Trigonal Mg2TeCl2 from first principles

The starting structure is a guess, made by putting other elements into a structure that a learned potential had relaxed, and scaling its cell.

How was it computed?
Our DFT code relaxed the cell in r2SCAN+D3(BJ), with our DFT code's soft PAW datasets, plane waves to 500 eV, Gaussian smearing of 0.02 eV. A copy was also relaxed with rVV10 (our DFT code) and the machine-learned potential MACE-MPA-0+D3(BJ).

Computing times, on virtual CPUs of a shared AMD EPYC server
Method | k-points | One run
r2SCAN+D3(BJ) (our DFT code) | 8×8×8 | 35 s on 1 CPU
r2SCAN+D3(BJ) (VASP) | 8×8×8 | not given
rVV10 (our DFT code) | 8×8×8 | 28 s on 1 CPU
mBEEF (VASP) | 8×8×8 | not given
r2SCAN+rVV10 (our DFT code) | 8×8×8 | 14 s on 1 CPU
B3LYP (VASP) | 4×4×4 | not given
HSE06+D3(BJ) (our DFT code) | 3×3×3 | 16 s on 1 CPU
HSE06+D3(BJ) (VASP) | 3×3×3 | not given
MACE-MPA-0+D3(BJ) | n/a | under 1 s on 1 CPU
One run is the wall time to compute the 5-atom cell from scratch, at fixed geometry with those k-points, plus any analysis of its bands, orbitals and charges, which differs between methods. Semilocal runs correct the energies, forces and stresses of HSE06+D3(BJ) (our DFT code) and HSE06+D3(BJ) (VASP) for a coarse k-mesh, and a single run's time leaves them out.

Where are the atoms?
The crystal is trigonal (R-3m). Its primitive cell in JSON:
{"lattice_angstrom": [[-1.9569, 3.3894, 0.0], [1.9569, 3.3894, 0.0], [0.0, 2.2596, -9.0494]], "species": ["Mg", "Mg", "Cl", "Cl", "Te"], "fractional": [[0.3994, 0.3994, 0.8019], [0.6006, 0.6006, 0.1981], [0.2213, 0.2213, 0.3362], [0.7787, 0.7787, 0.6638], [0.0, 0.0, 0.0]]}

Mg has 3 Cl at 2.58 and 3 Te at 2.88 Å.

What is known of its stability?
At 0 K, rVV10 finds no imaginary vibration at the zone centre.

What does the calculation predict?
Property | Method and value
Formation energy (eV/atom) | r2SCAN+D3(BJ) gives −1.640, rVV10 gives −1.486, MACE-MPA-0+D3(BJ) gives −1.488
Bulk modulus (GPa) | rVV10 gives 28, MACE-MPA-0+D3(BJ) gives 18
Shear modulus (GPa) | rVV10 gives 16, MACE-MPA-0+D3(BJ) gives 11